Relaxed structures from a DFT study of perovskite SrTiO3 with 3 Ba for Sr in 4 formula units; lowest arrangement found, (111) film clamped to the lattice of SrRuO3

They can include metastable forms, forms that only their symmetry keeps from distorting, and reference structures, such as a clean host or a free molecule. Many lattices were held, and may come from another functional. Learned potentials proposed many of the starting structures, and made any amorphous part.

A crystal, started in the perovskite structure (Ba3SrTi4O12), relaxed in PBEsol while clamped as a (111) film:
{"group": "Pm", "cell": {"a": 5.613, "b": 5.516, "c": 7.865, "beta": 91.36}, "sites": [["Ba", "1a", 0.5031, 0, 0.5007], ["Ba", "1a", 0.5032, 0, 0.0011], ["Ba", "1b", 0.0037, 0.5, 0.5005], ["O", "1a", 0.9941, 0, 0.0056], ["O", "1a", 0.9944, 0, 0.5069], ["O", "1b", 0.4898, 0.5, 0.0058], ["O", "1b", 0.4947, 0.5, 0.507], ["O", "2c", 0.2408, 0.2511, 0.2515], ["O", "2c", 0.2409, 0.251, 0.759], ["O", "2c", 0.7441, 0.2521, 0.2523], ["O", "2c", 0.7455, 0.2532, 0.7595], ["Sr", "1b", 0.01, 0.5, 0.9985], ["Ti", "1a", 0.0103, 0, 0.2445], ["Ti", "1a", 0.0117, 0, 0.7491], ["Ti", "1b", 0.5111, 0.5, 0.2449], ["Ti", "1b", 0.513, 0.5, 0.7494]]}

A crystal, started in the perovskite structure (Ba3SrTi4O12), relaxed in r2SCAN+rVV10 while clamped as a (111) film:
{"group": "Pm", "cell": {"a": 5.628, "b": 5.529, "c": 7.885, "beta": 91.38}, "sites": [["Ba", "1a", 0.5028, 0, 0.0012], ["Ba", "1a", 0.5028, 0, 0.5009], ["Ba", "1b", 0.0034, 0.5, 0.5008], ["O", "1a", 0.9942, 0, 0.0059], ["O", "1a", 0.9948, 0, 0.5072], ["O", "1b", 0.4905, 0.5, 0.006], ["O", "1b", 0.4952, 0.5, 0.5073], ["O", "2c", 0.2405, 0.2507, 0.7592], ["O", "2c", 0.2406, 0.2508, 0.2509], ["O", "2c", 0.7443, 0.2528, 0.2518], ["O", "2c", 0.7455, 0.2539, 0.7597], ["Sr", "1b", 0.0087, 0.5, 0.999], ["Ti", "1a", 0.0106, 0, 0.2441], ["Ti", "1a", 0.0121, 0, 0.7491], ["Ti", "1b", 0.5114, 0.5, 0.2445], ["Ti", "1b", 0.5134, 0.5, 0.7494]]}

A crystal, started in the perovskite structure (Ba3SrTi4O12), relaxed in LDA while clamped as a (111) film:
{"group": "Pm", "cell": {"a": 5.555, "b": 5.465, "c": 7.788, "beta": 91.27}, "sites": [["Ba", "1a", 0.5014, 0, 0.5017], ["Ba", "1a", 0.5015, 0, 0.002], ["Ba", "1b", 0.0018, 0.5, 0.5016], ["O", "1a", 0.9961, 0, 0.0042], ["O", "1a", 0.9962, 0, 0.5049], ["O", "1b", 0.493, 0.5, 0.0043], ["O", "1b", 0.4964, 0.5, 0.5049], ["O", "2c", 0.2434, 0.2519, 0.2503], ["O", "2c", 0.2434, 0.2517, 0.7579], ["O", "2c", 0.7471, 0.2518, 0.251], ["O", "2c", 0.7479, 0.2527, 0.7586], ["Sr", "1b", 0.0057, 0.5, 0.0006], ["Ti", "1a", 0.0052, 0, 0.2475], ["Ti", "1a", 0.0071, 0, 0.7519], ["Ti", "1b", 0.5056, 0.5, 0.2477], ["Ti", "1b", 0.5079, 0.5, 0.7521]]}
